Relaxed point defects in SnBiCuO2S (P4/nmm)

Each is one defect in a periodic cell, named by the atoms that it adds and removes. Nearby atoms may have rearranged, and its site needn't be the most stable one. Unless it was free, the lattice is the bulk crystal's, which may come from another functional.

Sn in place of one S atom (Bi16Cu16O32S15Sn17, charge -1, atomic moments summing to 0.8 μB), relaxed in r2SCAN+rVV10:
96
Lattice="7.6523 7.6523 0 -7.6523 7.6523 0 0 0 13.3415" pbc="T T T"
Sn -0.949 2.867 1.203
Sn -4.777 6.698 1.203
Sn -0.95 6.694 1.191
Sn 2.874 6.696 1.19
Sn -4.779 10.519 1.202
Sn -0.95 10.524 1.191
Sn 2.875 10.522 1.189
Sn -0.95 14.351 1.202
O -0.949 0.956 2.349
O 0.962 2.865 2.344
O -0.945 4.784 2.327
O 2.869 4.786 2.328
O -6.691 6.7 2.342
O -2.859 6.7 2.323
O 0.959 6.701 2.337
O 4.78 6.701 2.318
O -4.778 8.609 2.349
O -0.941 8.609 2.339
O 2.864 8.61 2.337
O -2.861 10.518 2.321
O 0.96 10.517 2.336
O 4.78 10.517 2.318
O -0.945 12.434 2.326
O 2.869 12.431 2.328
Bi -2.867 4.782 3.632
Bi 0.96 4.802 3.615
Bi -6.691 8.609 3.631
Bi -2.848 8.609 3.617
Bi 0.96 8.61 3.637
Bi 4.77 8.609 3.615
Bi -2.868 12.436 3.631
Bi 0.96 12.416 3.613
S -1.013 2.906 5.166
S -4.728 6.656 5.168
S -0.949 6.692 5.219
S 2.865 6.693 5.219
S 6.639 6.657 5.167
S -0.948 10.525 5.219
S 2.865 10.524 5.221
S -4.726 10.562 5.166
Cu 0.965 2.912 6.464
Cu -4.74 8.609 6.515
Cu 6.665 8.607 6.517
Cu 0.963 14.292 6.466
Cu -2.86 6.702 6.64
Cu 4.787 6.708 6.64
Cu -2.86 10.511 6.64
Cu 4.789 10.506 6.64
Cu -0.969 4.789 6.706
Cu 2.875 4.795 6.705
Cu 0.962 6.689 6.666
Cu -0.95 8.608 6.7
Cu 2.855 8.608 6.7
Cu 0.962 10.524 6.668
Cu -0.971 12.424 6.706
Cu 2.877 12.42 6.706
S 0.956 4.742 8.058
S -2.872 4.78 8.083
S 4.78 4.782 8.082
S -2.843 8.607 8.091
S 0.955 8.606 8.086
S 4.755 8.608 8.092
S 0.955 12.472 8.059
Sn -6.693 8.607 8.156
Bi -0.941 2.811 9.699
Bi -4.802 6.75 9.702
Bi -0.974 6.678 9.748
Bi 2.88 6.68 9.75
Bi 6.711 6.752 9.698
Bi -4.802 10.466 9.7
Bi -0.974 10.537 9.748
Bi 2.881 10.536 9.749
O -0.95 4.796 11.049
O 0.949 6.697 11.007
O 4.735 6.707 11.049
O -0.945 8.608 10.999
O 2.849 8.608 11.002
O -2.833 10.512 11.05
O 0.95 10.519 11.005
O 4.735 10.508 11.048
O 0.952 2.873 11.052
O 2.855 4.8 11.051
O -2.832 6.704 11.05
O -4.745 8.608 11.082
O 6.654 8.607 11.083
O -0.95 12.419 11.05
O 2.856 12.415 11.052
O 0.951 14.341 11.053
Sn -2.874 4.78 12.145
Sn 4.777 4.783 12.144
Sn 0.95 8.609 12.134
Sn 0.954 0.956 12.17
Sn 0.95 4.776 12.158
Sn -2.847 8.608 12.166
Sn 4.754 8.608 12.168
Sn 0.95 12.439 12.158

Sn in place of one Cu atom (Bi16Cu15O32S16Sn17, charge +3), loosely relaxed in r2SCAN+rVV10:
96
Lattice="7.6523 7.6523 0 -7.6523 7.6523 0 0 0 13.3415" pbc="T T T"
Sn -0.953 2.87 1.167
Sn -4.777 6.696 1.195
Sn -0.952 6.694 1.167
Sn 2.874 6.688 1.184
Sn -4.779 10.519 1.193
Sn -0.951 10.524 1.167
Sn 2.874 10.529 1.184
Sn -0.955 14.346 1.167
O -2.861 2.868 2.317
O 0.95 2.864 2.319
O -4.777 4.79 2.337
O -0.952 4.782 2.309
O 2.875 4.774 2.335
O -2.856 6.7 2.319
O 0.955 6.697 2.315
O 4.791 6.696 2.318
O -4.778 8.608 2.347
O -0.937 8.609 2.306
O 2.875 8.609 2.324
O 6.687 8.608 2.307
O -2.858 10.517 2.316
O 0.956 10.521 2.316
O -0.953 12.435 2.31
O 0.949 14.352 2.317
Bi 0.893 0.955 3.533
Bi -2.799 8.609 3.533
Bi -2.836 4.738 3.586
Bi 0.93 4.826 3.584
Bi 4.813 4.825 3.586
Bi 0.981 8.609 3.616
Bi 4.765 8.608 3.616
Bi 0.93 12.392 3.584
S -0.988 2.881 5.19
S -0.921 6.682 5.189
S 2.869 6.681 5.217
S 6.663 6.682 5.19
S -0.922 10.534 5.191
S 2.869 10.535 5.216
S 2.871 2.935 5.332
S -4.783 6.628 5.331
Cu 0.81 3.041 6.638
Cu -2.711 6.525 6.634
Cu 0.971 6.692 6.637
Cu 4.773 6.69 6.636
Cu -0.845 8.607 6.624
Cu 6.579 8.606 6.624
Cu 0.971 10.522 6.637
Cu 4.775 10.524 6.636
Cu -2.716 10.688 6.636
Cu 0.806 14.172 6.636
Cu -0.958 4.778 6.708
Cu 2.862 4.875 6.744
Sn -4.787 8.609 6.734
Cu 2.865 8.608 6.709
Cu 2.862 12.342 6.739
Cu -0.962 12.434 6.708
S 0.829 0.955 8.01
S -2.75 8.606 8.008
S -2.866 4.762 8.14
S 0.95 4.802 8.145
S 4.786 4.8 8.142
S 0.957 8.608 8.099
S 4.781 8.608 8.095
S 0.949 12.414 8.144
Bi 2.867 6.708 9.725
Bi 2.867 10.505 9.724
Bi -0.999 2.897 9.756
Bi 2.866 2.929 9.81
Bi -4.787 6.633 9.81
Bi -0.92 6.665 9.754
Bi 6.653 6.666 9.755
Bi -0.922 10.549 9.754
O 0.953 2.874 11.017
O -0.959 4.782 11.035
O 2.867 4.782 11.036
O -2.875 6.688 11.015
O 0.955 6.686 11.019
O 4.774 6.685 11.019
O -4.787 8.608 11.012
O -0.959 8.607 11.006
O 2.865 8.608 11.008
O 6.693 8.607 11.008
O -2.876 10.527 11.017
O 0.955 10.529 11.017
O 4.773 10.53 11.02
O -0.96 12.433 11.034
O 2.866 12.431 11.036
O 0.951 14.34 11.018
Sn 0.946 0.955 12.155
Sn -2.869 4.781 12.176
Sn 0.948 4.781 12.176
Sn -2.869 8.606 12.152
Sn 0.95 8.608 12.155
Sn 4.78 8.607 12.154
Sn -2.869 12.434 12.176
Sn 0.947 12.432 12.176

Sn in place of one Cu atom (Bi16Cu15O32S16Sn17, charge +1), relaxed in r2SCAN+rVV10:
96
Lattice="7.6523 7.6523 0 -7.6523 7.6523 0 0 0 13.3415" pbc="T T T"
Sn -0.947 2.877 1.183
Sn 2.87 2.872 1.19
Sn -4.781 6.691 1.192
Sn -0.961 6.688 1.184
Sn 2.87 6.711 1.173
Sn -0.962 10.528 1.183
Sn 2.87 10.505 1.172
Sn -0.949 14.34 1.184
O -0.928 0.956 2.33
O 0.963 2.872 2.335
O -0.955 4.783 2.291
O 2.872 4.811 2.298
O -6.69 6.691 2.333
O -2.876 6.692 2.333
O 0.951 6.726 2.3
O 4.791 6.721 2.303
O -4.783 8.608 2.334
O -0.981 8.608 2.33
O 2.874 8.609 2.338
O -2.878 10.524 2.332
O 0.951 10.491 2.299
O 4.791 10.493 2.302
O -0.956 12.433 2.291
O 2.871 12.404 2.298
Bi 0.921 0.955 3.569
Bi -2.871 4.743 3.595
Bi 0.962 4.818 3.597
Bi 4.782 4.819 3.594
Bi -2.835 8.608 3.567
Bi 0.976 8.609 3.617
Bi 4.765 8.608 3.619
Bi 0.962 12.399 3.597
S -0.963 2.878 5.214
S 2.85 3.182 5.159
S -4.801 6.378 5.156
S -0.957 6.689 5.215
S 2.866 6.738 5.214
S -0.959 10.526 5.217
S 2.866 10.477 5.214
S -0.962 14.335 5.214
Cu 0.901 2.961 6.64
Cu -2.791 6.584 6.639
Cu 0.954 6.705 6.637
Cu 4.785 6.701 6.635
Sn -4.746 8.604 6.616
Cu -0.927 8.609 6.627
Cu 6.644 8.601 6.625
Cu 0.955 10.512 6.636
Cu 4.788 10.512 6.636
Cu -2.802 10.632 6.638
Cu 0.9 14.251 6.639
Cu -0.953 4.773 6.708
Cu 2.864 8.608 6.709
Cu -0.957 12.438 6.709
Cu 2.863 4.885 6.77
Cu 2.866 12.332 6.771
S -2.862 4.768 8.129
S 0.947 4.797 8.131
S 4.789 4.795 8.129
S 0.967 8.608 8.119
S 4.771 8.607 8.117
S 0.947 12.42 8.13
S 0.754 0.958 8.163
S -2.633 8.607 8.224
Bi -0.981 2.87 9.737
Bi -0.933 6.699 9.738
Bi 2.865 6.713 9.723
Bi 6.671 6.693 9.737
Bi -0.936 10.517 9.738
Bi 2.865 10.501 9.722
Bi 2.872 2.903 9.775
Bi -4.781 6.66 9.776
O 0.956 2.867 11.009
O -4.784 4.792 11.019
O -0.957 4.778 11.041
O 2.868 4.769 11.019
O -2.873 6.691 11.016
O 0.97 6.693 11.031
O 4.765 6.693 11.022
O -4.783 8.608 11.016
O -0.943 8.608 11.043
O 2.867 8.608 11.008
O 6.681 8.608 11.033
O -2.874 10.524 11.018
O 0.97 10.523 11.028
O 4.764 10.523 11.022
O -0.958 12.438 11.04
O 0.954 14.348 11.011
Sn 0.95 0.956 12.152
Sn -2.865 4.778 12.158
Sn 0.947 4.782 12.157
Sn 4.787 4.786 12.158
Sn -2.871 8.606 12.156
Sn 0.957 8.609 12.165
Sn 4.775 8.608 12.157
Sn 0.946 12.432 12.155

Sn in place of one Bi atom (Bi15Cu16O32S16Sn17, charge +1), loosely relaxed in r2SCAN+rVV10:
96
Lattice="7.6523 7.6523 0 -7.6523 7.6523 0 0 0 13.3415" pbc="T T T"
Sn -0.949 2.864 1.202
Sn -4.776 6.699 1.205
Sn -0.944 6.7 1.232
Sn 2.871 6.703 1.233
Sn -4.776 10.518 1.209
Sn -0.945 10.514 1.233
Sn 2.872 10.514 1.232
Sn -0.95 14.349 1.197
O -0.935 0.954 2.323
O 0.961 2.847 2.321
O -2.859 2.859 2.348
O -4.776 4.788 2.348
O -0.948 4.774 2.349
O 2.876 4.778 2.348
O -6.693 6.719 2.32
O -2.869 6.701 2.349
O 4.794 6.703 2.347
O -4.792 8.608 2.326
O -2.869 10.514 2.349
O -0.949 12.442 2.348
O 0.961 6.693 2.366
O -0.953 8.607 2.37
O 2.881 8.609 2.37
O 0.962 10.525 2.366
Sn -6.69 8.609 3.518
Bi 0.963 4.744 3.614
Bi -2.865 4.78 3.622
Bi -2.904 8.609 3.623
Bi 0.962 8.609 3.639
Bi 4.825 8.607 3.625
Bi -2.866 12.435 3.621
Bi 0.962 12.474 3.615
S -0.951 2.869 5.258
S 2.871 2.87 5.255
S -4.782 6.691 5.257
S -0.959 6.679 5.258
S 2.876 6.682 5.262
S -0.959 10.536 5.259
S 2.877 10.533 5.262
S -0.95 14.346 5.26
Cu -2.854 2.862 6.635
Cu 0.967 2.889 6.647
Cu -2.872 6.695 6.636
Cu 0.961 6.689 6.639
Cu 4.797 6.697 6.636
Cu -2.873 10.515 6.636
Cu 0.962 10.523 6.639
Cu -0.953 4.774 6.709
Cu 2.858 4.778 6.708
Cu -4.765 8.607 6.709
Cu -0.96 8.608 6.709
Cu 2.866 8.608 6.713
Cu 6.671 8.606 6.705
Cu -0.954 12.439 6.71
Cu 2.859 12.436 6.708
Cu 0.966 14.316 6.65
S 0.954 0.953 8.054
S -2.872 4.777 8.096
S 0.956 4.772 8.108
S 4.781 4.782 8.096
S -2.864 8.606 8.087
S 0.956 8.607 8.086
S 4.778 8.606 8.09
S 0.956 12.438 8.109
Bi -0.963 2.87 9.706
Bi 2.865 2.87 9.702
Bi -4.788 6.688 9.706
Bi -0.959 6.69 9.713
Bi 2.864 6.69 9.712
Bi 6.689 6.69 9.702
Bi -0.96 10.521 9.712
Bi 2.866 10.521 9.713
O 0.951 2.865 10.974
O -0.962 4.776 10.984
O 2.866 4.777 10.984
O -2.877 6.69 10.979
O 0.95 6.69 10.986
O 4.777 6.691 10.983
O -4.79 8.607 10.977
O -0.96 8.606 10.985
O 2.866 8.606 10.986
O 6.69 8.605 10.981
O -2.878 10.523 10.98
O 0.95 10.523 10.984
O 4.777 10.519 10.983
O -0.964 12.437 10.984
O 2.865 12.434 10.984
O 0.947 14.346 10.974
Sn 0.95 0.953 12.109
Sn -2.876 4.78 12.119
Sn 0.949 4.777 12.118
Sn 4.776 4.78 12.126
Sn -2.878 8.606 12.107
Sn 0.95 8.607 12.116
Sn 4.777 8.606 12.12
Sn 0.949 12.434 12.118

Sn in place of one Bi atom (Bi15Cu16O32S16Sn17, charge -1), loosely relaxed in r2SCAN+rVV10:
96
Lattice="7.6523 7.6523 0 -7.6523 7.6523 0 0 0 13.3415" pbc="T T T"
Sn -0.952 2.87 1.205
Sn -4.776 6.692 1.206
Sn -4.775 10.524 1.208
Sn -0.953 14.343 1.201
Sn -0.951 6.694 1.251
Sn 2.874 6.698 1.251
Sn -0.951 10.521 1.252
Sn 2.876 10.52 1.25
O 0.961 2.887 2.288
O -4.762 8.607 2.289
O 6.685 8.606 2.29
O 0.959 14.329 2.286
O -2.862 2.87 2.357
O -4.772 4.782 2.362
O -0.955 4.78 2.362
O 2.88 4.784 2.361
O -2.868 6.69 2.358
O 0.96 6.692 2.372
O 4.79 6.693 2.356
O -0.957 8.607 2.376
O 2.882 8.61 2.378
O -2.868 10.526 2.358
O 0.961 10.526 2.371
O -0.955 12.436 2.361
Bi 0.96 4.732 3.628
Sn -6.694 8.609 3.561
Bi -2.921 8.61 3.629
Bi 4.84 8.608 3.633
Bi 0.959 12.488 3.629
Bi -2.866 4.78 3.657
Bi 0.959 8.609 3.659
Bi -2.866 12.436 3.656
S -0.948 6.7 5.244
S 2.866 6.7 5.244
S -0.948 10.514 5.245
S 2.867 10.515 5.245
S -0.985 2.906 5.274
S 2.907 2.908 5.274
S -4.747 6.654 5.276
S -0.985 14.308 5.275
Cu -2.877 2.876 6.64
Cu 0.966 2.858 6.617
Cu -6.689 6.69 6.626
Cu -2.849 6.681 6.641
Cu 0.962 6.689 6.636
Cu 4.773 6.683 6.638
Cu -2.85 10.529 6.641
Cu 0.962 10.523 6.637
Cu -0.969 4.794 6.709
Cu 2.874 4.797 6.707
Cu -4.793 8.605 6.678
Cu -0.966 8.607 6.705
Cu 2.868 8.608 6.704
Cu 6.695 8.604 6.68
Cu -0.971 12.418 6.709
Cu 2.876 12.417 6.709
S -2.869 4.78 8.144
S 0.957 4.783 8.111
S 4.782 4.782 8.142
S -6.697 8.605 8.093
S -2.874 8.606 8.107
S 0.955 8.606 8.106
S 4.784 8.605 8.106
S 0.956 12.426 8.113
Bi -0.961 2.869 9.679
Bi 2.869 2.87 9.675
Bi -4.784 6.689 9.68
Bi -0.958 6.694 9.695
Bi 2.864 6.695 9.694
Bi 6.691 6.69 9.675
Bi -0.959 10.517 9.694
Bi 2.865 10.517 9.695
O 0.953 2.865 10.971
O -0.959 4.779 10.978
O 2.866 4.78 10.979
O -2.876 6.694 10.974
O 0.951 6.695 10.983
O 4.779 6.696 10.973
O -4.79 8.607 10.972
O -0.959 8.606 10.988
O 2.866 8.607 10.986
O 6.694 8.605 10.976
O -2.877 10.521 10.974
O 0.951 10.519 10.982
O 4.777 10.517 10.974
O -0.959 12.434 10.978
O 2.864 12.432 10.979
O 0.95 14.346 10.971
Sn 0.952 0.954 12.101
Sn -2.875 4.779 12.107
Sn 0.951 4.775 12.106
Sn 4.778 4.782 12.111
Sn -2.881 8.606 12.102
Sn 0.952 8.607 12.113
Sn 4.783 8.607 12.11
Sn 0.951 12.437 12.109

Bi in place of one Sn atom (Bi33Cu32O64S32Sn31, charge +1), relaxed in r2SCAN+rVV10:
192
Lattice="-15.3047 0 0 0 -15.3047 0 -7.6523 -7.6523 13.3415" pbc="T T T"
Sn -12.437 -12.43 1.235
Sn -8.611 -12.432 1.234
Sn -4.79 -12.432 1.234
Sn -0.963 -12.43 1.234
Sn -12.439 -8.604 1.234
Sn -0.961 -8.604 1.233
Sn -12.439 -4.783 1.233
Sn -0.961 -4.782 1.232
Sn -12.437 -0.956 1.234
Sn -8.611 -0.953 1.234
Sn -4.79 -0.952 1.234
Sn -0.963 -0.955 1.232
Sn -8.603 -8.597 1.282
Sn -4.793 -8.598 1.283
Sn -8.603 -4.785 1.282
Sn -4.793 -4.784 1.282
O -14.352 -16.259 2.364
O -10.519 -16.26 2.37
O -6.699 -16.259 2.372
O -2.879 -16.259 2.368
O -16.267 -14.344 2.365
O -12.436 -14.344 2.365
O -8.61 -14.344 2.364
O -4.788 -14.344 2.364
O -14.352 -12.428 2.365
O -10.519 -12.427 2.37
O -6.699 -12.428 2.372
O -2.879 -12.427 2.369
O -16.268 -10.512 2.369
O -12.434 -10.512 2.37
O -8.606 -10.502 2.361
O -4.79 -10.503 2.362
O -14.352 -8.603 2.363
O -10.508 -8.599 2.361
O -6.698 -8.597 2.414
O -2.887 -8.6 2.362
O -16.267 -6.692 2.369
O -12.435 -6.693 2.371
O -8.603 -6.691 2.412
O -4.792 -6.691 2.411
O -14.351 -4.78 2.362
O -10.509 -4.783 2.361
O -6.697 -4.784 2.413
O -2.887 -4.782 2.361
O -16.267 -2.872 2.367
O -12.434 -2.873 2.369
O -8.606 -2.88 2.362
O -4.79 -2.879 2.362
Bi -14.35 -14.345 3.658
Bi -10.524 -14.345 3.66
Bi -6.698 -14.345 3.659
Bi -2.872 -14.345 3.66
Bi -14.351 -10.519 3.659
Bi -10.528 -10.524 3.664
Bi -6.697 -10.53 3.679
Bi -2.866 -10.524 3.664
Bi -14.35 -6.692 3.657
Bi -10.534 -6.692 3.677
Bi -6.697 -6.692 3.725
Bi -2.861 -6.692 3.676
Bi -14.35 -2.866 3.658
Bi -10.529 -2.861 3.663
Bi -6.697 -2.855 3.678
Bi -2.865 -2.86 3.663
S -16.257 -16.255 5.241
S -12.433 -16.256 5.24
S -8.608 -16.255 5.247
S -4.776 -16.255 5.247
S -16.257 -12.43 5.241
S -12.433 -12.431 5.241
S -8.608 -12.429 5.248
S -4.775 -12.429 5.247
S -16.256 -8.606 5.246
S -12.432 -8.606 5.246
S -16.256 -4.774 5.246
S -12.432 -4.775 5.246
S -8.608 -8.609 5.261
S -4.771 -8.608 5.259
S -8.608 -4.772 5.26
S -4.771 -4.772 5.259
Cu -16.256 -18.162 6.677
Cu -12.439 -18.162 6.675
Cu -8.601 -18.16 6.688
Cu -4.772 -18.16 6.688
Cu -18.165 -16.27 6.67
Cu -14.341 -16.269 6.676
Cu -10.519 -16.271 6.669
Cu -6.688 -16.271 6.672
Cu -16.249 -14.337 6.685
Cu -12.436 -14.338 6.681
Cu -8.608 -14.337 6.683
Cu -4.775 -14.337 6.685
Cu -18.164 -12.448 6.67
Cu -14.341 -12.448 6.675
Cu -10.518 -12.447 6.669
Cu -6.687 -12.446 6.672
Cu -16.257 -10.512 6.676
Cu -12.438 -10.512 6.674
Cu -8.598 -10.514 6.692
Cu -4.77 -10.514 6.691
Cu -18.16 -8.618 6.678
Cu -14.341 -8.62 6.676
Cu -10.517 -8.619 6.675
Cu -6.683 -8.618 6.678
Cu -16.256 -6.684 6.679
Cu -12.432 -6.685 6.679
Cu -8.597 -6.685 6.694
Cu -4.768 -6.685 6.694
Cu -18.16 -4.792 6.678
Cu -14.341 -4.792 6.676
Cu -10.517 -4.792 6.675
Cu -6.683 -4.79 6.679
S -18.166 -18.172 8.116
S -14.351 -18.173 8.114
S -10.531 -18.172 8.112
S -6.694 -18.176 8.113
S -18.167 -14.353 8.113
S -14.348 -14.353 8.117
S -10.531 -14.353 8.112
S -6.697 -14.353 8.107
S -18.165 -10.534 8.117
S -14.351 -10.533 8.113
S -10.531 -10.534 8.112
S -6.692 -10.529 8.114
S -18.168 -6.7 8.116
S -14.349 -6.701 8.107
S -10.525 -6.7 8.111
S -6.691 -6.7 8.116
Bi -20.094 -20.094 9.703
Bi -16.271 -20.102 9.689
Bi -12.432 -20.102 9.687
Bi -8.609 -20.093 9.701
Bi -20.103 -16.27 9.688
Bi -16.292 -16.292 9.664
Bi -12.412 -16.293 9.663
Bi -8.603 -16.27 9.689
Bi -20.103 -12.432 9.688
Bi -16.292 -12.412 9.665
Bi -12.412 -12.411 9.663
Bi -8.603 -12.433 9.689
Bi -20.094 -8.608 9.703
Bi -16.27 -8.602 9.691
Bi -12.433 -8.602 9.689
Bi -8.608 -8.608 9.701
O -18.175 -20.088 10.991
O -14.348 -20.1 10.978
O -10.522 -20.089 10.989
O -6.697 -20.09 10.992
O -20.087 -18.178 10.991
O -16.26 -18.182 10.976
O -12.438 -18.182 10.975
O -8.612 -18.178 10.989
O -18.178 -16.262 10.976
O -14.348 -16.277 10.983
O -10.521 -16.262 10.977
O -6.698 -16.267 10.987
O -20.099 -14.353 10.979
O -16.275 -14.353 10.983
O -12.426 -14.353 10.982
O -8.604 -14.353 10.98
O -18.178 -12.441 10.977
O -14.349 -12.427 10.984
O -10.521 -12.441 10.977
O -6.697 -12.435 10.988
O -20.086 -10.526 10.991
O -16.26 -10.525 10.978
O -12.438 -10.524 10.977
O -8.611 -10.526 10.989
O -18.174 -8.613 10.992
O -14.348 -8.605 10.982
O -10.522 -8.613 10.99
O -6.696 -8.611 10.992
O -20.088 -6.7 10.993
O -16.265 -6.7 10.989
O -12.432 -6.7 10.987
O -8.609 -6.7 10.99
Sn -22 -22.001 12.129
Sn -18.173 -22.002 12.127
Sn -14.347 -22.003 12.119
Sn -10.521 -22.002 12.125
Sn -22 -18.175 12.125
Sn -18.173 -18.175 12.115
Sn -14.347 -18.213 12.112
Sn -10.523 -18.176 12.114
Sn -22.002 -14.35 12.119
Sn -18.21 -14.351 12.112
Bi -14.35 -14.354 12.099
Sn -10.493 -14.35 12.113
Sn -22 -10.523 12.125
Sn -18.173 -10.525 12.116
Sn -14.347 -10.495 12.114
Sn -10.522 -10.524 12.115
